Relaxed structures from a DFT study of an N vacancy near the interface of Si3N4 on the polar faces of Al0.25Ga0.75N

They can include metastable forms and reference structures, such as a clean host or a free molecule. Learned potentials proposed many of the starting structures, and made any amorphous part.

A periodic cell (Al20Ga55H21N145Si50, net moment 1 μB), relaxed in r2SCAN:
291
Lattice="11.4786 0 0 -0.4415 11.4701 0 -0.3003 -0.2072 23.7841" pbc="T T T"
H 7.273 10.319 0.014
N 10.195 1.201 0.475
N 0.039 6.631 0.538
N 9.173 4.41 0.678
N 6.989 1.98 0.785
N 3.831 2.714 0.835
N 0.749 3.522 0.838
N 6.09 5.027 0.769
N 2.121 8.898 0.842
N 10.559 9.681 0.821
N 4.305 11.076 0.772
N 1.632 0.416 0.945
N 3.098 5.804 0.945
N 8.301 7.372 0.916
N 5.24 8.041 0.912
N 7.466 10.422 1
Ga 8.74 2.498 1.244
Ga 10.137 7.857 1.333
Al 9.246 10.969 1.314
Ga 6.536 0.276 1.425
Ga 3.357 0.892 1.436
Al 0.402 1.679 1.357
Ga 5.687 3.188 1.399
Ga 10.95 4.872 1.401
Ga 7.835 5.573 1.448
Ga 1.787 7.048 1.377
Al 0.835 10.188 1.416
Ga 2.577 4.096 1.46
Al 4.76 6.268 1.452
Ga 6.984 8.633 1.543
Ga 3.897 9.33 1.497
N 9.222 10.936 3.234
N 0.352 1.753 3.275
N 8.786 2.514 3.256
N 10.959 4.845 3.313
N 10.096 7.841 3.293
N 0.853 10.075 3.327
N 6.522 0.203 3.373
N 3.483 0.952 3.384
N 5.656 3.319 3.357
N 2.568 4.055 3.408
N 7.82 5.546 3.37
N 4.817 6.327 3.375
N 1.728 7.111 3.374
N 3.888 9.319 3.423
N 6.942 8.612 3.452
Ga 1.677 0.442 3.927
Ga 10.091 1.238 3.949
Ga 6.992 2.012 3.934
Al 3.033 5.829 3.932
Ga 10.54 9.647 3.937
Ga 3.896 2.751 3.99
Ga 0.796 3.517 3.973
Ga 9.198 4.285 3.958
Al 6.081 5.055 3.976
Ga -0.04 6.608 3.998
Ga 8.327 7.342 3.982
Al 5.209 8.078 4.016
Al 2.127 8.854 4.005
Ga 7.451 10.433 3.976
Ga 4.338 11.142 4.036
N 1.681 0.453 5.903
N 10.088 1.219 5.904
N 6.979 1.955 5.904
N 3.885 2.746 5.932
N 0.762 3.543 5.929
N 9.246 4.298 5.91
N 6.098 5.04 5.861
N 2.983 5.844 5.859
N -0.043 6.557 5.948
N 8.327 7.358 5.918
N 5.181 8.128 5.896
N 2.148 8.849 5.91
N 10.525 9.646 5.889
N 7.417 10.454 5.93
N 4.359 11.127 5.987
Al 6.538 0.211 6.535
Ga 8.754 2.495 6.518
Ga 5.66 3.256 6.536
Ga 2.559 4.047 6.527
Al 10.974 4.806 6.541
Ga 7.864 5.556 6.505
Ga 4.763 6.317 6.518
Al 1.702 7.092 6.513
Ga 10.104 7.87 6.548
Ga 6.968 8.64 6.513
Al 3.88 9.364 6.527
Ga 3.441 0.959 6.568
Ga 0.374 1.735 6.568
Ga 0.812 10.139 6.573
Ga 9.206 10.907 6.564
N 6.523 0.214 8.438
N 10.984 4.802 8.441
N 7.815 5.551 8.44
N 1.697 7.091 8.407
N 3.903 9.327 8.415
N 3.404 0.993 8.531
N 0.404 1.697 8.539
N 8.749 2.496 8.46
N 5.618 3.28 8.495
N 2.599 3.999 8.486
N 4.813 6.31 8.475
N 10.091 7.908 8.487
N 6.932 8.623 8.456
N 9.21 10.899 8.524
N 0.814 10.18 8.555
Ga 9.19 4.309 9.033
Ga 8.309 7.36 9.037
Al 5.204 8.086 9.025
Ga 10.076 1.228 9.124
Ga 6.971 1.996 9.095
Al 3.885 2.75 9.105
Ga 0.83 3.515 9.14
Al 6.094 5.03 9.052
Ga 3.006 5.808 9.089
Ga -0.072 6.62 9.097
Ga 2.138 8.855 9.125
Ga 7.415 10.407 9.09
Ga 4.295 11.13 9.069
Al 1.699 0.446 9.182
Ga 10.533 9.655 9.262
N 6.114 4.997 10.948
N 8.322 7.384 10.936
N 5.177 8.083 10.906
N 3.889 2.755 11.004
N 9.187 4.312 10.955
N 2.954 5.83 11.032
N -0.062 6.674 11.034
N 7.412 10.418 11.049
N 4.248 11.048 11.01
N 1.667 0.444 11.108
N 10.053 1.295 11.069
N 7.029 1.983 11.067
N 0.808 3.49 11.138
N 2.165 8.805 11.092
N 10.526 9.72 11.323
Ga 10.961 4.869 11.527
Ga 6.948 8.599 11.539
Ga 6.449 0.172 11.589
Al 8.774 2.586 11.587
Ga 5.655 3.226 11.627
Ga 7.852 5.623 11.562
Ga 4.769 6.271 11.555
Al 3.913 9.268 11.608
Ga 3.459 0.964 11.716
Al 0.337 1.704 11.665
Al 1.672 7.066 11.679
Ga 2.594 4.051 11.782
Ga 9.107 11.028 11.78
Ga 10.007 7.911 11.948
Ga 0.927 10.106 11.888
H 0.21 1.516 13.244
H 3.694 1.121 13.295
N 6.08 0.032 13.422
N 8.922 2.983 13.394
N 6.876 8.331 13.427
N 10.816 5.196 13.458
N 8.13 5.842 13.475
N 4.998 6.107 13.455
N 1.546 7.072 13.569
N 4.052 8.711 13.567
N 5.569 3.147 13.723
N 2.953 4.256 13.656
N 9.009 0.024 13.805
N 1.547 9.789 13.828
H 6.545 3.39 13.932
H -0.01 4.513 13.887
Si 9.158 4.607 13.941
Si 8.359 7.534 13.859
H 4.284 9.645 13.949
Si 5.451 7.62 14.049
Si -0.082 6.816 14.088
Si 4.55 4.652 14.209
H 0.447 2.648 14.293
Si 2.422 8.34 14.329
H 9.308 11.005 14.36
Si 5.592 1.359 14.452
Si 6.945 11.209 14.479
Si 8.824 1.751 14.569
N 0.554 3.386 15.004
N 7.248 1.407 15.149
Si 2.179 3.891 15.12
Si 0.903 10.601 15.113
N 1.531 0.805 15.37
N 10.676 10.649 15.527
N 9.208 4.345 15.605
N 8.543 7.96 15.591
N 3.376 2.736 15.713
N 4.656 0.464 15.776
N 10.09 1.845 15.765
N -0.351 6.801 15.842
N 5.714 7.657 15.758
N 6.588 10.195 15.776
N 4.713 4.836 15.942
Si 10.615 3.465 16.024
N 2.832 8.05 16.022
Si -0.101 0.815 16.123
Si 3.024 1.177 16.149
H 9.072 5.138 16.22
N 1.959 5.251 16.243
Si 7.071 8.611 16.247
Si 9.828 7.607 16.694
Si 4.544 3.348 16.842
Si 4.401 7.934 16.763
N 1.298 10.03 16.755
Si 5.275 10.87 16.779
H 6.43 2.073 16.922
Si 0.512 5.752 17
Si 3.452 5.399 17.05
Si -0.354 10.211 17.152
N 4.263 9.58 17.399
N 11.078 4.214 17.463
Si 2.523 9.167 17.454
N 5.705 2.372 17.581
H 6.811 6.044 17.665
N 2.592 1.359 17.794
N 10.312 8.92 17.775
N -0.141 0.328 17.852
N 9.396 6.455 17.889
N 6.866 0.128 18.026
N 4.071 6.7 17.954
N 7.119 8.768 17.974
N 3.498 4.01 18.055
H 2.035 0.624 18.202
N 0.613 6.752 18.43
H 8.749 2.142 18.501
Si 7.934 5.999 18.615
Si 7.388 10.363 18.717
Si 2.672 2.741 18.796
Si 10.065 3.889 18.903
Si 5.931 1.283 19.007
N 9.645 2.21 18.978
N 8.36 4.44 19.178
Si 10.564 6.519 19.19
N 2.115 8.849 19.188
Si 10.368 0.689 19.273
N 8.99 10.673 19.35
Si 6.512 8.128 19.546
Si 10.118 9.295 19.48
Si 4.28 6.281 19.675
N 4.988 -0.051 19.806
N 1.292 3.033 19.821
Si 1.605 7.271 19.794
N 10.927 4.991 19.919
N 3.806 2.313 19.989
N 5.428 4.909 20.02
N 2.566 5.865 20.127
N 7.506 6.863 20.074
N 9.903 7.768 20.148
N 4.906 7.929 20.113
N 6.407 2.488 20.226
N 6.649 9.755 20.151
Si 7.113 4.062 20.285
N 2.147 0.322 20.365
N -0.023 9.89 20.438
Si 1.724 10.066 20.431
Si 1.121 4.66 20.465
Si 3.78 0.748 20.65
Si 4.9 3.375 20.614
Si 4.791 9.741 20.646
Si 1.13 1.6 20.908
N 10.991 0.937 20.995
H -0.386 10.701 20.955
Si 8.699 7.371 21.305
N 0.705 7.374 21.415
H 0.162 8.237 21.371
N 3.147 9.88 21.522
Si 7.268 10.092 21.757
N 8.373 0.281 22.005
N 7.351 4.332 22.029
N 0.77 4.831 22.179
N 9.548 6.033 22.209
N 8.213 8.744 22.159
N 5.54 10.15 22.248
H 7.568 0.822 22.344
N 4.077 0.943 22.33
N 4.514 3.649 22.271
Si 9.809 1.258 22.372
N 1.67 2.3 22.395
N 10.109 3.038 22.376
H 5.472 6.146 22.397
Si -0.163 6.246 22.499
Si 8.958 4.408 22.687
Si 5.767 4.755 22.799
Si 4.058 10.827 22.805
Si 3.426 2.414 22.898
Si 0.371 3.352 22.897
H 1.894 8.671 23.605
H 10.208 9.451 23.581
H 7.946 7.319 23.688
H 4.968 7.891 23.675

A periodic cell (Al20Ga55H21N145Si50, charge +1), relaxed in r2SCAN:
291
Lattice="11.4786 0 0 -0.4415 11.4701 0 -0.3003 -0.2072 23.7841" pbc="T T T"
H 7.281 10.315 0.014
N 10.196 1.201 0.471
N 0.041 6.633 0.534
N 9.174 4.41 0.676
N 6.991 1.98 0.783
N 3.833 2.715 0.832
N 0.75 3.523 0.835
N 6.09 5.028 0.766
N 2.125 8.899 0.84
N 10.562 9.681 0.82
N 4.306 11.078 0.77
N 1.635 0.417 0.944
N 3.1 5.805 0.946
N 8.304 7.371 0.917
N 5.243 8.042 0.911
N 7.469 10.421 1.001
Ga 8.741 2.499 1.24
Ga 10.14 7.858 1.33
Al 9.249 10.969 1.312
Ga 6.538 0.276 1.42
Ga 3.36 0.893 1.433
Al 0.404 1.679 1.353
Ga 5.689 3.189 1.397
Ga 10.951 4.873 1.398
Ga 7.836 5.573 1.445
Ga 1.79 7.049 1.373
Al 0.839 10.188 1.412
Ga 2.579 4.097 1.456
Al 4.763 6.269 1.451
Ga 6.987 8.632 1.542
Ga 3.901 9.331 1.494
N 9.226 10.936 3.233
N 0.356 1.754 3.272
N 8.79 2.514 3.254
N 10.963 4.845 3.312
N 10.101 7.841 3.293
N 0.858 10.075 3.325
N 6.527 0.203 3.37
N 3.489 0.952 3.382
N 5.661 3.32 3.357
N 2.573 4.055 3.405
N 7.825 5.546 3.37
N 4.823 6.327 3.375
N 1.732 7.112 3.373
N 3.894 9.319 3.422
N 6.948 8.612 3.452
Ga 1.682 0.443 3.917
Ga 10.096 1.239 3.942
Ga 6.996 2.012 3.926
Al 3.038 5.828 3.923
Ga 10.545 9.648 3.93
Ga 3.901 2.752 3.983
Ga 0.801 3.517 3.964
Ga 9.201 4.286 3.953
Al 6.087 5.055 3.973
Ga -0.035 6.608 3.992
Ga 8.331 7.342 3.977
Al 5.215 8.078 4.013
Al 2.133 8.855 3.998
Ga 7.456 10.432 3.97
Ga 4.343 11.142 4.03
N 1.689 0.454 5.897
N 10.094 1.22 5.9
N 6.986 1.954 5.902
N 3.892 2.747 5.929
N 0.77 3.542 5.925
N 9.251 4.298 5.91
N 6.106 5.041 5.863
N 2.993 5.843 5.854
N -0.035 6.557 5.949
N 8.335 7.358 5.919
N 5.191 8.128 5.898
N 2.158 8.85 5.906
N 10.532 9.646 5.887
N 7.423 10.451 5.929
N 4.367 11.127 5.986
Al 6.545 0.21 6.527
Ga 8.759 2.494 6.509
Ga 5.667 3.255 6.527
Ga 2.567 4.047 6.516
Al 10.981 4.802 6.527
Ga 7.872 5.557 6.5
Ga 4.771 6.317 6.511
Al 1.714 7.093 6.498
Ga 10.111 7.871 6.535
Ga 6.977 8.639 6.508
Al 3.889 9.364 6.52
Ga 3.449 0.96 6.558
Ga 0.382 1.734 6.555
Ga 0.823 10.141 6.556
Ga 9.212 10.909 6.55
N 6.534 0.212 8.435
N 10.991 4.795 8.434
N 7.826 5.556 8.447
N 1.712 7.091 8.398
N 3.916 9.326 8.414
N 3.415 0.995 8.526
N 0.414 1.696 8.533
N 8.756 2.495 8.457
N 5.628 3.279 8.491
N 2.608 4.001 8.482
N 4.822 6.311 8.475
N 10.102 7.907 8.487
N 6.947 8.618 8.463
N 0.828 10.182 8.546
N 9.217 10.901 8.515
Ga 9.197 4.303 9.02
Al 6.1 5.028 9.041
Ga -0.054 6.609 9.05
Ga 8.323 7.361 9.029
Al 5.216 8.085 9.019
Ga 10.086 1.228 9.109
Ga 6.977 1.994 9.085
Al 3.894 2.75 9.094
Ga 0.842 3.51 9.124
Ga 3.017 5.808 9.079
Ga 2.149 8.857 9.11
Ga 7.424 10.409 9.082
Ga 4.305 11.133 9.057
Al 1.712 0.448 9.17
Ga 10.548 9.668 9.226
N 6.121 4.997 10.941
N 5.202 8.083 10.909
N 3.897 2.759 10.998
N 9.192 4.306 10.951
N 2.96 5.836 11.031
N -0.042 6.65 10.999
N 8.354 7.38 10.961
N 7.425 10.412 11.048
N 4.256 11.048 11.002
N 1.679 0.445 11.102
N 10.066 1.287 11.059
N 7.035 1.979 11.062
N 0.817 3.486 11.132
N 2.174 8.805 11.084
N 10.537 9.713 11.315
Ga 10.968 4.845 11.504
Ga 7.853 5.604 11.545
Ga 4.777 6.271 11.547
Ga 6.966 8.602 11.535
Ga 6.456 0.169 11.582
Al 8.78 2.571 11.572
Ga 5.662 3.223 11.623
Al 3.924 9.27 11.593
Ga 3.473 0.966 11.706
Al 0.347 1.7 11.657
Al 1.677 7.07 11.654
Ga 2.603 4.051 11.774
Ga 10.076 7.868 11.771
Ga 9.116 11.031 11.773
Ga 0.945 10.117 11.877
H 0.218 1.509 13.235
H 3.736 1.131 13.29
N 6.081 0.012 13.414
N 8.939 2.955 13.38
N 10.789 5.205 13.441
N 5.011 6.112 13.447
N 6.953 8.294 13.428
N 8.109 5.786 13.476
N 1.428 7.144 13.544
N 2.946 4.289 13.647
N 4.059 8.705 13.552
N 5.564 3.148 13.716
N 9.013 0.008 13.804
N 1.563 9.819 13.818
H 6.537 3.387 13.938
H -0.023 4.529 13.891
Si 9.154 4.56 13.934
H 4.276 9.643 13.935
Si 8.329 7.408 13.967
Si 5.469 7.622 14.04
Si -0.14 6.778 14.103
Si 4.549 4.658 14.204
H 0.437 2.654 14.274
Si 2.405 8.364 14.325
Si 5.575 1.348 14.433
H 9.311 10.992 14.364
Si 6.943 11.209 14.476
Si 8.827 1.732 14.565
N 0.538 3.41 14.968
N 7.244 1.404 15.129
Si 2.17 3.9 15.107
Si 0.902 10.612 15.11
N 1.518 0.815 15.368
N 10.674 10.64 15.523
N 9.204 4.331 15.598
N 8.518 7.931 15.627
N 3.363 2.743 15.697
N 5.71 7.66 15.747
N 4.646 0.465 15.764
N 10.092 1.84 15.76
N -0.389 6.817 15.825
N 6.583 10.195 15.771
N 4.703 4.842 15.933
Si 10.615 3.457 16.02
N 2.821 8.05 16
Si -0.108 0.806 16.129
Si 3.015 1.184 16.142
H 9.051 5.119 16.214
N 1.944 5.264 16.224
Si 7.048 8.62 16.266
Si 9.813 7.61 16.731
Si 4.388 7.931 16.749
N 1.296 10.029 16.745
Si 4.532 3.352 16.833
Si 5.266 10.876 16.775
H 6.421 2.08 16.917
Si 3.438 5.402 17.042
Si 0.502 5.751 16.998
Si -0.354 10.206 17.152
N 4.255 9.577 17.381
N 11.076 4.218 17.452
Si 2.519 9.169 17.455
N 5.69 2.373 17.571
H 6.81 6.044 17.665
N 2.587 1.362 17.785
N 10.303 8.924 17.779
N -0.145 0.321 17.851
N 9.392 6.445 17.899
N 4.056 6.705 17.941
N 6.854 0.13 18.019
N 3.48 4.013 18.04
N 7.11 8.772 17.98
H 2.046 0.62 18.202
N 0.601 6.759 18.414
H 8.736 2.145 18.523
Si 7.925 5.994 18.625
Si 7.377 10.37 18.722
Si 2.666 2.741 18.791
Si 10.062 3.889 18.902
Si 5.914 1.286 19.004
N 9.649 2.211 18.965
N 8.357 4.436 19.18
Si 10.562 6.518 19.2
N 2.106 8.851 19.181
Si 10.365 0.69 19.275
N 8.981 10.677 19.348
Si 10.108 9.301 19.491
Si 6.505 8.13 19.554
Si 4.275 6.281 19.668
N 4.978 -0.056 19.798
N 1.29 3.032 19.817
Si 1.6 7.273 19.786
N 10.93 4.989 19.913
N 3.812 2.31 19.972
N 5.422 4.908 20.007
N 2.559 5.865 20.113
N 7.5 6.863 20.077
N 9.894 7.771 20.148
N 4.897 7.929 20.106
N 6.403 2.486 20.22
N 6.642 9.757 20.153
Si 7.111 4.057 20.287
N 2.141 0.324 20.357
N -0.029 9.892 20.439
Si 1.719 10.069 20.431
Si 1.122 4.658 20.465
Si 3.775 0.748 20.645
Si 4.895 3.376 20.609
Si 4.782 9.742 20.646
Si 1.126 1.6 20.907
N 10.987 0.937 20.991
H -0.389 10.706 20.957
Si 8.694 7.371 21.311
N 0.699 7.371 21.4
H 0.159 8.236 21.362
N 3.14 9.881 21.519
Si 7.261 10.096 21.76
N 8.367 0.284 22.004
N 7.348 4.33 22.026
N 0.77 4.832 22.175
N 9.547 6.032 22.205
N 8.207 8.747 22.157
N 5.532 10.151 22.246
H 7.563 0.827 22.341
N 4.073 0.945 22.324
N 4.509 3.651 22.264
Si 9.805 1.258 22.373
N 1.668 2.3 22.391
N 10.107 3.038 22.372
H 5.47 6.144 22.391
Si -0.164 6.246 22.497
Si 8.957 4.407 22.685
Si 5.764 4.755 22.797
Si 4.052 10.83 22.805
Si 3.424 2.415 22.896
Si 0.369 3.353 22.895
H 1.9 8.673 23.603
H 10.212 9.452 23.579
H 7.946 7.318 23.689
H 4.972 7.891 23.674

A periodic cell (Al20Ga55H21N145Si50, charge +2, net moment 1 μB), relaxed in r2SCAN:
291
Lattice="11.4786 0 0 -0.4415 11.4701 0 -0.3003 -0.2072 23.7841" pbc="T T T"
H 7.265 10.329 0.011
N 10.19 1.204 0.473
N 0.033 6.632 0.537
N 9.172 4.408 0.675
N 6.986 1.983 0.778
N 3.829 2.718 0.827
N 0.742 3.522 0.836
N 6.087 5.029 0.76
N 2.122 8.904 0.832
N 10.556 9.683 0.815
N 4.303 11.08 0.768
N 1.631 0.421 0.94
N 8.293 7.372 0.91
N 5.237 8.047 0.894
N 7.461 10.427 0.997
N 3.074 5.8 1.055
Ga 8.737 2.495 1.242
Ga 10.119 7.867 1.33
Al 9.241 10.971 1.31
Ga 6.534 0.281 1.423
Ga 3.357 0.883 1.432
Al 0.388 1.669 1.354
Ga 5.69 3.186 1.398
Ga 10.936 4.87 1.403
Ga 7.843 5.572 1.445
Ga 1.71 7.108 1.403
Al 0.826 10.198 1.41
Ga 2.539 4.002 1.481
Al 4.838 6.289 1.458
Ga 6.989 8.643 1.539
Ga 3.9 9.342 1.494
N 9.221 10.935 3.23
N 0.354 1.756 3.271
N 8.785 2.515 3.253
N 10.957 4.845 3.313
N 10.097 7.841 3.29
N 0.854 10.072 3.319
N 6.522 0.205 3.37
N 3.483 0.956 3.378
N 5.655 3.32 3.353
N 2.571 4.071 3.402
N 7.815 5.548 3.366
N 4.797 6.323 3.356
N 1.737 7.102 3.364
N 6.939 8.61 3.446
N 3.888 9.321 3.417
Ga 1.677 0.443 3.926
Ga 10.089 1.238 3.947
Ga 6.995 2.01 3.934
Ga 10.538 9.65 3.935
Ga 3.906 2.746 3.993
Ga 0.783 3.515 3.977
Ga 9.191 4.283 3.96
Al 6.084 5.048 3.977
Al 3.031 5.828 3.972
Ga -0.054 6.604 4.002
Ga 8.325 7.343 3.983
Al 5.209 8.089 4.017
Al 2.132 8.866 4.005
Ga 7.451 10.434 3.975
Ga 4.34 11.148 4.036
N 1.685 0.453 5.897
N 10.09 1.222 5.9
N 6.98 1.957 5.903
N 3.885 2.75 5.929
N 0.768 3.544 5.926
N 9.246 4.301 5.91
N 6.098 5.045 5.859
N 2.987 5.845 5.87
N -0.036 6.559 5.947
N 8.331 7.359 5.918
N 5.185 8.126 5.893
N 2.153 8.846 5.904
N 10.529 9.647 5.887
N 7.418 10.452 5.928
N 4.361 11.127 5.985
Al 6.541 0.211 6.535
Ga 8.755 2.495 6.518
Ga 5.663 3.257 6.537
Ga 2.561 4.044 6.538
Al 10.976 4.803 6.536
Ga 7.867 5.559 6.508
Ga 4.771 6.32 6.53
Al 1.707 7.097 6.517
Ga 10.106 7.874 6.544
Ga 6.973 8.641 6.516
Al 3.885 9.364 6.528
Ga 3.444 0.959 6.568
Ga 0.377 1.732 6.565
Ga 0.817 10.142 6.566
Ga 9.208 10.91 6.558
N 6.53 0.213 8.438
N 10.988 4.796 8.437
N 7.822 5.556 8.449
N 1.708 7.093 8.407
N 3.913 9.326 8.416
N 3.412 0.996 8.529
N 0.411 1.697 8.535
N 8.753 2.496 8.46
N 5.624 3.281 8.493
N 2.605 4.002 8.491
N 4.819 6.312 8.482
N 10.099 7.907 8.49
N 6.944 8.619 8.465
N 0.826 10.183 8.549
N 9.214 10.901 8.518
Ga 9.193 4.303 9.029
Ga 8.32 7.361 9.038
Al 5.213 8.088 9.031
Ga 10.083 1.229 9.118
Ga 6.974 1.995 9.094
Al 3.892 2.75 9.106
Ga 0.837 3.51 9.137
Al 6.098 5.028 9.052
Ga 3.014 5.809 9.093
Ga -0.059 6.609 9.063
Ga 2.147 8.859 9.122
Ga 7.421 10.41 9.09
Ga 4.302 11.133 9.066
Al 1.709 0.449 9.178
Ga 10.544 9.669 9.237
N 6.12 4.997 10.948
N 5.2 8.084 10.916
N 3.895 2.759 11.005
N 9.191 4.307 10.957
N 2.959 5.836 11.039
N -0.044 6.65 11.007
N 8.351 7.38 10.966
N 4.255 11.048 11.007
N 1.677 0.446 11.107
N 10.064 1.288 11.064
N 7.034 1.98 11.066
N 0.816 3.487 11.139
N 2.173 8.806 11.091
N 7.423 10.413 11.053
N 10.536 9.713 11.318
Ga 10.966 4.845 11.514
Ga 6.965 8.603 11.544
Ga 6.455 0.169 11.59
Al 8.779 2.571 11.58
Ga 5.661 3.222 11.633
Ga 7.851 5.604 11.555
Ga 4.777 6.271 11.557
Al 3.924 9.271 11.604
Ga 3.471 0.965 11.715
Al 0.345 1.7 11.666
Al 1.677 7.071 11.663
Ga 2.603 4.05 11.784
Ga 10.074 7.869 11.782
Ga 9.114 11.032 11.781
Ga 0.944 10.117 11.885
H 0.215 1.51 13.245
H 3.731 1.131 13.297
N 6.081 0.014 13.421
N 8.939 2.956 13.388
N 10.79 5.204 13.45
N 6.955 8.295 13.436
N 8.11 5.787 13.483
N 5.013 6.112 13.455
N 1.431 7.144 13.552
N 4.061 8.706 13.56
N 5.566 3.148 13.723
N 2.948 4.288 13.655
N 9.015 0.008 13.809
N 1.564 9.82 13.823
H 6.54 3.387 13.944
H -0.022 4.529 13.9
Si 9.154 4.56 13.944
H 4.278 9.644 13.943
Si 8.33 7.409 13.973
Si 5.47 7.622 14.047
Si -0.136 6.777 14.111
Si 4.552 4.658 14.211
H 0.436 2.656 14.284
Si 2.406 8.365 14.331
Si 5.58 1.349 14.442
H 9.312 10.991 14.369
Si 6.945 11.208 14.481
Si 8.829 1.732 14.573
N 0.539 3.411 14.979
N 7.246 1.403 15.138
Si 2.172 3.898 15.114
Si 0.904 10.614 15.114
N 1.52 0.817 15.374
N 10.676 10.641 15.529
N 9.206 4.332 15.607
N 8.522 7.931 15.634
N 3.366 2.743 15.706
N 4.649 0.466 15.771
N 10.092 1.841 15.77
N -0.384 6.817 15.834
N 5.713 7.659 15.754
N 6.585 10.194 15.777
N 4.708 4.842 15.941
Si 10.616 3.458 16.03
N 2.824 8.051 16.008
Si -0.106 0.808 16.133
Si 3.018 1.184 16.148
H 9.052 5.122 16.221
N 1.948 5.263 16.233
Si 7.052 8.619 16.27
Si 9.817 7.611 16.735
Si 4.537 3.351 16.84
Si 4.391 7.933 16.754
N 1.3 10.032 16.751
Si 5.268 10.875 16.778
H 6.423 2.077 16.92
Si 3.443 5.402 17.047
Si 0.506 5.751 17.004
Si -0.351 10.206 17.156
N 4.259 9.578 17.39
N 11.078 4.22 17.464
Si 2.522 9.172 17.456
N 5.697 2.373 17.579
H 6.813 6.041 17.673
N 2.591 1.361 17.793
N 10.31 8.922 17.787
N -0.142 0.321 17.857
N 9.397 6.446 17.907
N 4.059 6.706 17.948
N 6.862 0.128 18.024
N 7.115 8.77 17.985
N 3.487 4.015 18.051
H 2.042 0.622 18.204
N 0.607 6.755 18.425
H 8.755 2.145 18.497
Si 7.93 5.995 18.63
Si 7.384 10.368 18.724
Si 2.665 2.743 18.793
Si 10.07 3.888 18.913
Si 5.927 1.283 19.004
N 9.65 2.211 18.977
N 8.365 4.438 19.19
Si 10.565 6.52 19.206
N 2.11 8.853 19.187
Si 10.366 0.688 19.275
N 8.985 10.675 19.357
Si 10.114 9.301 19.495
Si 6.509 8.13 19.555
Si 4.279 6.286 19.669
N 4.983 -0.051 19.804
N 1.288 3.036 19.822
Si 1.607 7.276 19.788
N 10.938 4.992 19.931
N 3.796 2.32 19.991
N 5.427 4.914 20.02
N 2.565 5.868 20.128
N 7.504 6.865 20.083
N 4.901 7.93 20.113
N 6.397 2.489 20.227
N 9.902 7.771 20.158
N 6.644 9.757 20.157
Si 7.112 4.055 20.284
N 2.144 0.324 20.364
Si 1.721 10.069 20.434
Si 1.135 4.663 20.467
N -0.025 9.89 20.451
Si 3.777 0.752 20.644
Si 4.892 3.381 20.608
Si 4.787 9.742 20.646
Si 1.127 1.6 20.905
N 10.989 0.939 20.997
H -0.386 10.702 20.969
Si 8.695 7.376 21.311
N 0.706 7.377 21.415
H 0.168 8.244 21.373
N 3.143 9.879 21.525
Si 7.265 10.095 21.76
N 8.369 0.285 22.006
N 7.352 4.328 22.029
N 0.792 4.842 22.196
N 9.548 6.032 22.212
N 8.209 8.746 22.168
H 7.563 0.828 22.339
N 4.079 0.946 22.327
N 4.501 3.663 22.271
N 5.537 10.148 22.253
Si 9.807 1.256 22.366
N 1.667 2.301 22.394
N 10.114 3.043 22.376
H 5.471 6.148 22.398
Si -0.169 6.251 22.488
Si 8.96 4.408 22.684
Si 5.776 4.753 22.784
Si 4.055 10.828 22.799
Si 3.423 2.411 22.884
Si 0.366 3.351 22.889
H 1.889 8.68 23.593
H 10.199 9.452 23.574
H 7.938 7.326 23.682
H 4.982 7.917 23.658
